Relaxed surfaces of ScZr6N8 (Fm-3m)

Miller indices refer to the conventional cell with roughly a = 9.1 Å. A slab's termination, or an adsorbate's site, needn't be the most stable one. Unless it was free, the lattice is the bulk crystal's, which may come from another functional.

A (100) slab (16 N, 2 Sc and 12 Zr atoms), relaxed in RPBE with the first 15 atoms held:
30
Lattice="6.4676 0 0 0 6.4676 0 0 0 21.9392" pbc="T T F"
Zr 3.234 0 9.866
N 1.673 1.673 9.866
N 4.795 1.673 9.866
Zr 0 3.234 9.866
Sc 3.234 3.234 9.866
N 1.673 4.795 9.866
N 4.795 4.795 9.866
N 3.234 3.234 12.073
N 0 0 12.232
N 3.234 0 12.153
Zr 1.617 1.617 12.153
Zr 4.851 1.617 12.153
N 0 3.234 12.153
Zr 1.617 4.851 12.153
Zr 4.851 4.851 12.153
N 0 0 7.403
N 3.234 0 7.562
N 0 3.234 7.562
N 3.234 3.234 7.57
Zr 1.59 1.59 7.737
Zr 4.878 1.59 7.737
Zr 1.59 4.878 7.737
Zr 4.878 4.878 7.737
Zr 3.234 0 14.346
N 1.535 1.535 14.333
N 4.933 1.535 14.333
Zr 0 3.234 14.346
N 1.535 4.933 14.333
N 4.933 4.933 14.333
Sc 0 0 14.402

A (100) slab (16 N, 2 Sc and 12 Zr atoms), relaxed in RPBE with the first 15 atoms held:
30
Lattice="6.4676 0 0 0 6.4676 0 0 0 21.9392" pbc="T T F"
N 0 0 6.153
N 3.234 0 6.312
N 0 3.234 6.312
N 3.234 3.234 6.32
Zr 1.59 1.59 6.487
Zr 4.878 1.59 6.487
Zr 1.59 4.878 6.487
Zr 4.878 4.878 6.487
Zr 3.234 0 8.616
N 1.673 1.673 8.616
N 4.795 1.673 8.616
Zr 0 3.234 8.616
Sc 3.234 3.234 8.616
N 1.673 4.795 8.616
N 4.795 4.795 8.616
N 3.234 3.234 10.774
Zr 1.616 1.616 10.938
Zr 4.851 1.616 10.938
Zr 1.616 4.851 10.938
Zr 4.851 4.851 10.938
N 0 0 10.984
N 3.234 0 11.007
N 0 3.234 11.007
Zr 3.234 0 13.149
N 1.534 1.534 13.117
N 4.934 1.534 13.117
Zr 0 3.234 13.149
N 1.534 4.934 13.117
N 4.934 4.934 13.117
Sc 0 0 13.178

A (100) slab with C added as an adsorbate (1 C, 16 N, 2 Sc and 12 Zr atoms), relaxed in RPBE with the first 15 atoms held:
31
Lattice="6.4676 0 0 0 6.4676 0 0 0 21.9392" pbc="T T F"
N 0 0 6.153
N 3.234 0 6.312
N 0 3.234 6.312
N 3.234 3.234 6.32
Zr 1.59 1.59 6.487
Zr 4.878 1.59 6.487
Zr 1.59 4.878 6.487
Zr 4.878 4.878 6.487
Zr 3.234 0 8.616
N 1.673 1.673 8.616
N 4.795 1.673 8.616
Zr 0 3.234 8.616
Sc 3.234 3.234 8.616
N 1.673 4.795 8.616
N 4.795 4.795 8.616
Zr 1.616 1.617 10.849
N 3.234 3.235 10.792
Zr 4.86 1.601 10.931
Zr 4.827 4.827 10.862
Zr 1.601 4.86 10.932
N 3.222 0.015 10.994
N 0.014 3.222 10.995
N 6.449 6.449 11.046
N 4.907 1.454 13.136
N 4.746 4.746 13.085
N 1.454 4.907 13.136
Sc 0.052 0.052 13.224
Zr 3.22 0.168 13.2
N 1.532 1.533 13.183
Zr 0.168 3.22 13.2
C 4.847 4.848 14.323

A (100) slab with C added as an adsorbate (1 C, 16 N, 2 Sc and 12 Zr atoms), relaxed in RPBE with the first 15 atoms held:
31
Lattice="6.4676 0 0 0 6.4676 0 0 0 21.9392" pbc="T T F"
Sc 0 0 6.287
Zr 3.234 0 6.343
Zr 0 3.234 6.343
N 1.535 1.535 6.356
N 4.933 1.535 6.356
N 1.535 4.933 6.356
N 4.933 4.933 6.356
N 0 0 8.457
N 3.234 0 8.537
Zr 1.617 1.617 8.537
Zr 4.851 1.617 8.537
N 0 3.234 8.537
Zr 1.617 4.851 8.537
Zr 4.851 4.851 8.537
N 3.234 3.234 8.616
Sc 3.235 3.235 10.788
Zr 6.45 3.255 10.849
Zr 3.255 6.45 10.849
N 1.661 1.661 10.903
N 4.795 1.678 10.929
N 1.678 4.795 10.929
N 4.793 4.793 10.894
Zr 1.63 1.63 13.009
Zr 4.806 1.659 13.025
Zr 1.659 4.806 13.025
N 6.462 3.262 13.134
Zr 4.802 4.802 13.085
N 3.262 6.462 13.134
N 3.249 3.249 13.167
C 0.143 0.143 13.896
N 5.931 5.931 14.708

A (100) slab with O added as an adsorbate (16 N, 1 O, 2 Sc and 12 Zr atoms), relaxed in RPBE with the first 15 atoms held:
31
Lattice="6.4676 0 0 0 6.4676 0 0 0 21.9392" pbc="T T F"
Sc 0 0 6.287
Zr 3.234 0 6.343
Zr 0 3.234 6.343
N 1.535 1.535 6.356
N 4.933 1.535 6.356
N 1.535 4.933 6.356
N 4.933 4.933 6.356
N 0 0 8.457
N 3.234 0 8.537
Zr 1.617 1.617 8.537
Zr 4.851 1.617 8.537
N 0 3.234 8.537
Zr 1.617 4.851 8.537
Zr 4.851 4.851 8.537
N 3.234 3.234 8.616
N 1.687 1.688 10.775
Zr 3.146 0.058 10.864
N 4.796 1.652 10.937
Zr 0.058 3.146 10.864
Sc 3.218 3.218 10.875
N 1.652 4.796 10.937
N 4.787 4.788 10.929
Zr 4.907 1.558 13.046
Zr 1.558 4.907 13.046
Zr 4.852 4.852 13.013
N 6.453 3.236 13.109
N 3.236 6.453 13.109
N 3.28 3.281 13.171
N 6.418 6.418 13.378
Zr 1.645 1.645 13.71
O 1.752 1.749 15.483

A (100) slab with O added as an adsorbate (16 N, 1 O, 2 Sc and 12 Zr atoms), relaxed in RPBE with the first 15 atoms held:
31
Lattice="6.4676 0 0 0 6.4676 0 0 0 21.9392" pbc="T T F"
Sc 0 0 6.287
Zr 3.234 0 6.343
Zr 0 3.234 6.343
N 1.535 1.535 6.356
N 4.933 1.535 6.356
N 1.535 4.933 6.356
N 4.933 4.933 6.356
N 0 0 8.457
N 3.234 0 8.537
Zr 1.617 1.617 8.537
Zr 4.851 1.617 8.537
N 0 3.234 8.537
Zr 1.617 4.851 8.537
Zr 4.851 4.851 8.537
N 3.234 3.234 8.616
Zr 0.101 3.234 10.833
Zr 3.12 0 10.87
N 4.807 1.636 10.869
Sc 3.243 3.234 10.856
N 4.807 4.831 10.869
N 1.682 1.685 10.958
N 1.682 4.783 10.958
Zr 4.915 1.603 12.944
Zr 4.915 4.865 12.944
N 3.474 3.234 13.006
N 6.349 3.234 12.965
N 3.219 0 13.178
Zr 1.627 1.693 13.343
Zr 1.627 4.775 13.343
N 0.052 0 13.447
O 1.639 3.234 14.709

A (100) slab with O added as an adsorbate (16 N, 1 O, 2 Sc and 12 Zr atoms), relaxed in RPBE with the first 15 atoms held:
31
Lattice="6.4676 0 0 0 6.4676 0 0 0 21.9392" pbc="T T F"
N 0 0 6.153
N 3.234 0 6.312
N 0 3.234 6.312
N 3.234 3.234 6.32
Zr 1.59 1.59 6.487
Zr 4.878 1.59 6.487
Zr 1.59 4.878 6.487
Zr 4.878 4.878 6.487
Zr 3.234 0 8.616
N 1.673 1.673 8.616
N 4.795 1.673 8.616
Zr 0 3.234 8.616
Sc 3.234 3.234 8.616
N 1.673 4.795 8.616
N 4.795 4.795 8.616
N 3.233 3.234 10.811
N 0 3.234 10.904
N 3.233 0 11.052
N 6.466 0 11.051
Zr 1.596 1.633 11.073
Zr 4.87 1.634 11.073
Zr 1.597 4.834 11.072
Zr 4.871 4.835 11.071
N 1.576 1.475 13.131
N 4.89 1.476 13.132
N 1.577 4.993 13.13
N 4.889 4.993 13.131
Sc 0 0 13.295
Zr 3.233 6.466 13.291
Zr 6.465 3.235 13.718
O 6.466 3.245 15.488

A (100) slab (16 N, 2 Sc and 12 Zr atoms), relaxed in RPBE with the first 15 atoms held:
30
Lattice="6.4676 0 0 0 6.4676 0 0 0 21.9392" pbc="T T F"
Sc 0 0 6.287
Zr 3.234 0 6.343
Zr 0 3.234 6.343
N 1.535 1.535 6.356
N 4.933 1.535 6.356
N 1.535 4.933 6.356
N 4.933 4.933 6.356
N 0 0 8.457
N 3.234 0 8.537
Zr 1.617 1.617 8.537
Zr 4.851 1.617 8.537
N 0 3.234 8.537
Zr 1.617 4.851 8.537
Zr 4.851 4.851 8.537
N 3.234 3.234 8.616
Sc 3.234 3.234 10.809
Zr 6.467 3.234 10.834
Zr 3.235 6.466 10.834
N 1.667 1.667 10.909
N 4.799 1.67 10.912
N 1.669 4.799 10.912
N 4.8 4.801 10.912
Zr 1.589 1.589 13.002
Zr 4.87 1.596 13.004
Zr 1.596 4.87 13.004
Zr 4.877 4.877 13.004
N 3.233 0 13.149
N 0 3.233 13.15
N 3.232 3.232 13.175
N 6.467 -0.001 13.355

A (100) slab with N4Zr4 beyond the crystal's formula (20 N, 2 Sc and 16 Zr atoms), relaxed in r2SCAN:
38
Lattice="6.4191 0 0 0 6.4191 0 0 0 24.2469" pbc="T T F"
N 0 0 7.393
N 3.21 0 7.581
N 0 3.21 7.581
N 3.21 3.21 7.581
Zr 1.576 1.576 7.716
Zr 4.843 1.576 7.716
Zr 1.576 4.843 7.716
Zr 4.843 4.843 7.716
N 1.658 1.658 9.826
N 4.761 1.658 9.826
N 1.658 4.761 9.826
N 4.761 4.761 9.826
Zr 3.21 0 9.87
Zr 0 3.21 9.87
Sc 3.21 3.21 9.854
N 3.21 3.21 12.012
N 3.21 0 12.123
Zr 1.605 1.605 12.123
Zr 4.814 1.605 12.123
N 0 3.21 12.123
Zr 1.605 4.814 12.123
Zr 4.814 4.814 12.123
N 0 0 12.235
Sc 0 0 14.392
Zr 3.21 0 14.377
N 1.551 1.551 14.421
N 4.868 1.551 14.421
Zr 0 3.21 14.377
N 1.551 4.868 14.421
N 4.868 4.868 14.421
Zr 1.633 1.633 16.531
Zr 4.786 1.633 16.531
Zr 1.633 4.786 16.531
Zr 4.786 4.786 16.531
N 0 0 16.666
N 3.21 0 16.666
N 0 3.21 16.666
N 3.21 3.21 16.854

A (100) slab with N8Zr6 beyond the crystal's formula (40 N, 4 Sc and 30 Zr atoms), relaxed in r2SCAN:
74
Lattice="6.4191 0 0 0 12.8382 0 0 0 24.2469" pbc="T T F"
N 6.207 6.584 7.282
N 0.011 12.789 7.336
N 3.185 9.668 7.533
N 3.367 3.031 7.586
N 6.404 9.632 7.604
N 3.203 12.83 7.612
Zr 1.662 1.71 7.673
N 6.354 3.111 7.705
Zr 4.918 4.866 7.665
N 3.261 6.52 7.694
Zr 1.462 7.791 7.684
Zr 4.753 8.041 7.694
Zr 1.564 11.261 7.679
Zr 4.83 11.263 7.701
Zr 4.888 1.55 7.777
N 4.787 4.79 9.738
N 1.678 1.707 9.766
Sc 3.232 3.245 9.814
N 1.609 8.026 9.772
N 4.732 8.105 9.809
Sc 3.174 9.608 9.835
N 1.636 11.174 9.757
N 4.738 11.178 9.792
N 4.757 1.639 9.854
Zr 0.119 3.354 9.863
Zr 3.11 6.333 9.856
Zr 6.404 9.618 9.872
Zr 3.182 12.836 9.889
N 1.715 4.736 10.033
N 3.245 3.196 12.036
N 3.202 9.615 11.976
Zr 1.553 11.258 12.042
N 3.201 0.005 12.145
Zr 1.605 1.605 12.123
Zr 4.814 1.605 12.123
N 0.008 3.205 12.102
N 3.229 6.429 12.11
Zr 1.605 8.024 12.123
Zr 4.814 8.024 12.123
N 6.399 9.618 12.137
Zr 4.788 11.225 12.083
N 6.384 0.014 12.211
Zr 1.656 4.79 12.204
Zr 4.841 4.823 12.164
N 0.007 6.433 12.271
N 1.495 11.312 14.213
N 4.871 1.571 14.393
Zr 0.028 3.211 14.358
Sc 0.036 6.44 14.412
Zr 3.225 6.43 14.375
N 4.897 7.943 14.438
Zr 0.099 9.715 14.391
Zr 3.091 12.693 14.384
Sc 6.396 12.803 14.433
N 1.532 1.502 14.481
N 1.574 4.874 14.49
N 4.891 4.87 14.455
N 1.601 8.022 14.475
N 4.841 11.258 14.509
N 3.275 0.099 16.542
Zr 4.741 1.659 16.47
Zr 4.799 4.785 16.545
Zr 1.548 1.5 16.574
N 0.007 3.217 16.635
Zr 1.646 4.787 16.568
N 3.225 6.416 16.643
Zr 4.876 8.006 16.553
Zr 1.747 8.257 16.563
N 6.368 9.527 16.552
Zr 4.711 11.182 16.582
N 6.262 0.179 16.661
N 0.025 6.38 16.714
N 3.199 3.259 16.911
N 3.422 9.463 16.965

A (100) slab with N24Zr20 beyond the crystal's formula (40 N, 2 Sc and 32 Zr atoms), relaxed in r2SCAN:
74
Lattice="9.078 0 0 0 9.078 0 0 0 24.2469" pbc="T T F"
N 0 0 7.355
N 0 4.539 7.359
N 4.539 4.539 7.395
N 4.539 0 7.575
Zr 2.209 0 7.745
Zr 6.869 0 7.745
Zr 0 2.294 7.742
N 2.278 2.27 7.659
N 6.8 2.27 7.659
Zr 0 6.784 7.742
N 2.278 6.808 7.659
N 6.8 6.808 7.659
Zr 4.539 2.348 7.765
Zr 2.232 4.539 7.773
Zr 6.846 4.539 7.773
Zr 4.539 6.73 7.765
N 2.345 0 9.779
N 6.733 0 9.779
N 4.539 2.193 9.816
N 0 2.267 9.784
N 2.255 4.539 9.815
N 6.823 4.539 9.815
N 0 6.811 9.784
N 4.539 6.885 9.816
Sc 4.539 0 9.892
Zr 2.18 2.325 9.925
Zr 6.898 2.325 9.925
Zr 2.18 6.753 9.925
Zr 6.898 6.753 9.925
N 4.539 0 11.989
N 0 0 12.096
Zr 2.152 0 12.144
Zr 6.926 0 12.144
Zr 0 2.27 12.123
N 2.281 2.27 12.123
Zr 4.539 2.27 12.123
N 6.797 2.27 12.123
Zr 2.152 4.539 12.103
Zr 6.926 4.539 12.103
Zr 0 6.809 12.123
N 2.281 6.809 12.123
Zr 4.539 6.809 12.123
N 6.797 6.809 12.123
N 0 4.539 12.151
N 4.539 4.539 12.258
Zr 2.18 2.214 14.321
Zr 6.898 2.214 14.321
Zr 2.18 6.864 14.321
Zr 6.898 6.864 14.321
N 2.255 0 14.431
N 6.823 0 14.431
N 4.539 2.346 14.43
Sc 4.539 4.539 14.355
N 4.539 6.732 14.43
N 0 2.272 14.463
N 2.345 4.539 14.468
N 6.733 4.539 14.468
N 0 6.806 14.463
Zr 2.232 0 16.474
Zr 6.846 0 16.474
Zr 0 2.245 16.505
Zr 4.539 2.191 16.482
Zr 2.209 4.539 16.501
Zr 6.869 4.539 16.501
Zr 0 6.833 16.505
Zr 4.539 6.887 16.482
N 2.278 2.269 16.588
N 6.8 2.269 16.588
N 2.278 6.809 16.588
N 6.8 6.809 16.588
N 4.539 4.539 16.671
N 0 0 16.888
N 4.539 0 16.852
N 0 4.539 16.892

A (210) slab (48 N, 6 Sc and 36 Zr atoms), relaxed in r2SCAN with the first 30 atoms held:
90
Lattice="9.078 0 0 -4.539 10.1495 0 0 0 26.2777" pbc="T T F"
Zr 2.27 1.015 11.635
Zr 6.809 1.015 11.635
N 4.539 1.053 11.56
N -2.185 6.09 11.635
Sc 0 6.09 11.635
N 2.185 6.09 11.635
N 0 0.977 11.711
N 0 8.044 12.613
Zr 0 3.045 12.65
N 2.27 3.045 12.65
Zr 4.539 3.045 12.65
N 6.809 3.045 12.65
Zr -2.27 8.12 12.65
Zr 2.27 8.12 12.65
N 4.539 8.195 12.688
N 0 5.113 13.59
Sc 0 0 13.665
N 2.185 0 13.665
N 6.893 0 13.665
N 4.539 5.037 13.741
Zr -2.27 5.075 13.665
Zr 2.27 5.075 13.665
N 0 1.954 14.642
Zr 2.27 2.03 14.68
Zr 6.809 2.03 14.68
N 4.539 2.105 14.718
N -2.27 7.105 14.68
Zr 0 7.105 14.68
N 2.27 7.105 14.68
Zr 4.539 7.105 14.68
N 0 3.423 7.375
N 4.539 3.269 7.596
Sc 4.539 8.268 7.592
Zr 2.157 3.182 7.721
Zr 6.921 3.182 7.721
N -2.444 8.244 7.726
N 2.444 8.244 7.726
Zr -2.237 10.046 8.581
Zr 2.237 10.046 8.581
N 4.539 10.008 8.608
Zr 0 5.046 8.742
N 2.264 5.014 8.658
N 6.814 5.014 8.658
N 4.539 0.026 8.75
Zr 4.539 5.007 8.805
Zr -2.259 7.106 9.442
Zr 2.259 7.106 9.442
N 4.539 7.139 9.392
Sc 4.539 1.984 9.457
N 2.334 2.099 9.465
N 6.744 2.099 9.465
N 0 7.05 9.649
N 4.539 3.98 10.603
Zr 0 9.143 10.629
Zr 4.539 9.145 10.623
N -2.272 9.158 10.551
N 2.272 9.158 10.551
N 0 4.146 10.656
Zr 2.275 4.082 10.711
Zr 6.803 4.082 10.711
Sc 4.539 4.049 15.643
Zr -2.264 9.167 15.608
Zr 2.264 9.167 15.608
N 4.539 9.166 15.587
N 2.348 4.064 15.734
N 6.73 4.064 15.734
N 0 9.103 15.804
Zr 0 1.03 16.726
N 2.258 0.975 16.81
Zr 4.539 1.026 16.812
N 6.82 0.975 16.81
N 4.539 6.002 16.774
Zr -2.282 6.192 16.791
Zr 2.282 6.192 16.791
N 0 6.19 16.878
Zr 2.212 3.143 17.561
Zr 6.866 3.143 17.561
N 4.539 3.136 17.713
N -2.176 8.185 17.659
Sc 0 8.223 17.699
N 2.176 8.185 17.659
N 0 3.08 17.787
Zr 0 4.941 18.536
Zr 4.539 4.987 18.565
Zr -2.43 9.916 18.597
Zr 2.43 9.916 18.597
N 0 0.046 18.732
N 2.273 4.988 18.683
N 6.805 4.988 18.683
N 0 10.057 18.695

A (511) slab (48 N, 6 Sc and 36 Zr atoms), relaxed in r2SCAN with the first 33 atoms held:
90
Lattice="6.4191 0 0 -3.2096 16.6774 0 0 0 25.4824" pbc="T T F"
Zr 1.605 7.103 10.994
Zr 4.814 7.103 10.994
Zr 0 15.442 10.994
N 1.664 0.366 11.447
N 4.755 0.366 11.447
N 0 8.648 11.431
N 3.21 8.625 11.512
Zr 0 1.853 11.868
Sc 3.21 1.853 11.868
Zr -1.605 10.192 11.868
Zr 1.605 10.192 11.868
N 0 11.759 12.223
N 1.664 3.34 12.288
N 4.755 3.34 12.288
N 3.21 11.736 12.304
Zr 3.21 4.941 12.741
Zr -1.605 13.28 12.741
Zr 1.605 13.28 12.741
N 1.664 6.543 13.194
N 4.755 6.543 13.194
N 0 14.824 13.178
N 3.21 14.801 13.259
Zr 0 8.03 13.615
Sc 3.21 8.03 13.615
Zr -1.605 16.369 13.615
Zr 1.605 16.369 13.615
N 3.21 1.258 13.97
N -1.664 9.517 14.035
N 1.664 9.517 14.035
N 0 1.235 14.051
Zr 1.605 2.78 14.488
Zr 4.814 2.78 14.488
Zr 3.21 11.118 14.488
Zr 0 3.424 7.599
N 1.468 4.693 7.949
N 4.951 4.693 7.949
N 0 13.408 8.023
N 3.21 13.207 8.162
Sc 0 6.27 8.404
Zr 3.21 6.296 8.453
Zr -1.63 14.481 8.48
Zr 1.63 14.481 8.48
N 3.21 16.329 8.514
N 1.553 7.601 8.83
N 4.866 7.601 8.83
N 0 16.161 8.934
Zr 0 9.278 9.322
Zr 1.593 0.869 9.383
Zr 4.826 0.869 9.383
N 0 2.501 9.597
N 3.21 2.399 9.712
N -1.495 10.778 9.78
N 1.495 10.778 9.78
Zr 3.21 12.1 9.858
Sc 0 12.327 9.95
Zr 1.595 4.029 10.153
Zr 4.824 4.029 10.153
N 0 5.586 10.452
N 3.21 5.583 10.508
N -1.525 13.854 10.503
N 1.525 13.854 10.503
N 3.21 4.301 14.977
N -1.666 12.687 14.954
N 1.666 12.687 14.954
N 0 4.334 15.055
Zr 0 14.17 15.314
Sc 3.21 14.21 15.307
Zr 1.581 5.871 15.538
Zr 4.838 5.871 15.538
N 0 7.482 15.776
N 3.21 7.527 15.81
N -1.653 15.641 15.854
N 1.653 15.641 15.854
Zr -1.592 9.04 16.106
Zr 1.592 9.04 16.106
Zr 0 0.815 16.316
N 1.488 2.202 16.57
N 4.931 2.202 16.57
N 3.21 10.481 16.675
N 0 10.439 16.841
Zr -1.563 12.022 16.953
Zr 1.563 12.022 16.953
Zr 3.21 3.66 17.141
Sc 0 3.777 17.154
N 1.678 4.991 17.353
N 4.741 4.991 17.353
N 0 13.544 17.546
N 3.21 13.565 17.532
Zr -1.626 15.027 17.781
Zr 1.626 15.027 17.781

A (511) slab (48 N, 6 Sc and 36 Zr atoms), relaxed in r2SCAN with the first 34 atoms held:
90
Lattice="6.4191 0 0 -3.2096 16.6774 0 0 0 25.4824" pbc="T T F"
N 1.664 0.366 10.994
N 4.755 0.366 10.994
N 0 8.648 10.978
N 3.21 8.625 11.059
Zr 0 1.853 11.415
Sc 3.21 1.853 11.415
Zr -1.605 10.192 11.415
Zr 1.605 10.192 11.415
N 1.664 3.34 11.835
N 4.755 3.34 11.835
N 0 11.759 11.77
N 3.21 11.736 11.851
Zr 3.21 4.941 12.288
Zr -1.605 13.28 12.288
Zr 1.605 13.28 12.288
N 1.664 6.543 12.741
N 4.755 6.543 12.741
N 0 14.824 12.725
N 3.21 14.801 12.806
Zr 0 8.03 13.162
Sc 3.21 8.03 13.162
Zr -1.605 16.369 13.162
Zr 1.605 16.369 13.162
N 3.21 1.258 13.517
N 0 1.235 13.598
N -1.664 9.517 13.582
N 1.664 9.517 13.582
Zr 1.605 2.78 14.035
Zr 4.814 2.78 14.035
Zr 3.21 11.118 14.035
N 3.21 4.324 14.472
N -1.664 12.72 14.488
N 1.664 12.72 14.488
N 0 4.301 14.553
N 0.006 13.41 7.548
N 1.807 5.028 7.591
Sc 0.127 6.266 7.912
Zr 3.088 6.56 8.038
Zr -1.556 14.564 8.103
Zr 1.569 14.564 8.103
N 3.219 16.231 8.129
N -1.425 7.596 8.313
N 1.49 7.717 8.426
N 0.005 16.101 8.476
Zr 1.564 0.878 8.933
Zr 4.86 0.884 8.94
Zr -0.047 9.26 8.88
N 3.26 2.442 9.232
N 0.014 2.472 9.232
N -1.534 10.814 9.315
N 1.521 10.814 9.324
Zr 1.654 4.033 9.436
Sc -0.002 12.312 9.496
Zr 3.197 12.096 9.597
Zr 4.88 3.951 9.838
N -0.003 5.541 9.89
N 3.243 5.595 10.032
N -1.538 13.844 10.047
N 1.544 13.841 10.047
Zr 1.615 7.107 10.638
Zr 4.836 7.076 10.599
Zr 0.005 15.419 10.632
Zr 4.821 5.868 14.85
Zr 0.003 14.21 14.845
Zr 1.612 5.903 14.934
Sc 3.21 14.224 14.85
N 3.162 7.478 15.297
N -0.002 7.385 15.436
N -1.651 15.658 15.399
N 1.651 15.658 15.406
Zr 1.582 9.07 15.64
Zr -0.009 0.772 15.959
Zr -1.613 8.919 16.091
N 1.522 2.288 16.171
N 4.901 2.288 16.157
N 3.184 10.517 16.19
N 0.03 10.527 16.319
Zr -1.538 12.029 16.475
Zr 1.543 12.039 16.485
Sc 0.006 3.709 16.607
Zr 3.177 3.723 16.585
N 1.551 5.149 16.984
N 4.857 5.149 16.988
N -0.003 13.548 17.053
N 3.215 13.574 17.069
Zr -1.68 15.086 17.366
Zr 1.684 15.085 17.371
Zr -0.208 6.566 17.534
N 3.211 16.391 17.811
N -1.21 8.201 17.884

A (511) slab (48 N, 6 Sc and 36 Zr atoms), relaxed in r2SCAN with the first 37 atoms held:
90
Lattice="6.4191 0 0 -3.2096 16.6774 0 0 0 25.0456" pbc="T T F"
Zr 0 3.088 10.557
Zr -1.605 11.427 10.557
Zr 1.605 11.427 10.557
N 1.545 4.69 11.01
N 4.874 4.69 11.01
N 3.21 12.971 10.994
N 0 12.948 11.075
Sc 0 6.177 11.431
Zr 3.21 6.177 11.431
Zr -1.605 14.515 11.431
Zr 1.605 14.515 11.431
N 3.21 16.083 11.786
N 1.545 7.664 11.851
N 4.874 7.664 11.851
N 0 16.06 11.868
Zr 1.605 0.927 12.304
Zr 4.814 0.927 12.304
Zr 0 9.265 12.304
N 0 2.471 12.741
N 3.21 2.448 12.822
N -1.545 10.867 12.757
N 1.545 10.867 12.757
Zr 1.605 4.015 13.178
Zr 4.814 4.015 13.178
Sc 0 12.354 13.178
Zr 3.21 12.354 13.178
N 0 5.582 13.533
N 3.21 5.559 13.615
N -1.545 13.84 13.598
N 1.545 13.84 13.598
Zr 1.605 7.103 14.051
Zr 4.814 7.103 14.051
Zr 0 15.442 14.051
N 1.664 0.366 14.505
N 4.755 0.366 14.505
N 0 8.648 14.488
N 3.21 8.625 14.569
N 0 1.041 7.604
N 3.21 0.852 7.73
N -1.529 9.261 7.697
N 1.529 9.261 7.697
Sc 3.21 10.497 7.916
Zr 0 10.605 7.916
Zr 1.63 2.119 8.051
Zr 4.789 2.119 8.051
N 3.21 3.953 8.141
N 0 3.8 8.511
N -1.737 12.034 8.516
N 1.737 12.034 8.516
Zr 3.21 13.523 8.817
Zr 1.634 5.194 8.92
Zr 4.785 5.194 8.919
N 0 6.713 9.229
N 3.21 6.745 9.305
N -1.698 15.123 9.403
N 1.698 15.123 9.404
Zr 0 16.42 9.427
Zr 1.623 8.368 9.493
Zr 4.796 8.368 9.493
Sc 3.21 16.632 9.523
N 3.21 9.882 10.001
N 1.522 1.51 10.082
N 4.897 1.51 10.082
N 0 9.913 10.074
Zr 0 1.843 14.879
Sc 3.21 1.873 14.869
Zr -1.614 10.205 14.886
Zr 1.614 10.205 14.886
N 0 11.837 15.334
N 1.659 3.326 15.429
N 4.76 3.326 15.429
N 3.21 11.735 15.448
Zr -1.601 13.38 15.682
Zr 1.601 13.38 15.682
Zr 3.21 5.101 15.841
N 1.672 6.603 16.232
N 4.747 6.603 16.233
N 0 14.805 16.237
N 3.21 14.788 16.396
Zr -1.649 16.37 16.506
Zr 1.649 16.37 16.506
Zr -0.001 7.981 16.576
Sc 3.209 8 16.638
N 0 1.211 17.118
N 3.21 1.227 17.092
N -1.732 9.53 17.079
N 1.733 9.531 17.08
Zr 1.629 2.691 17.356
Zr 4.79 2.691 17.356
Zr 3.21 10.814 17.441
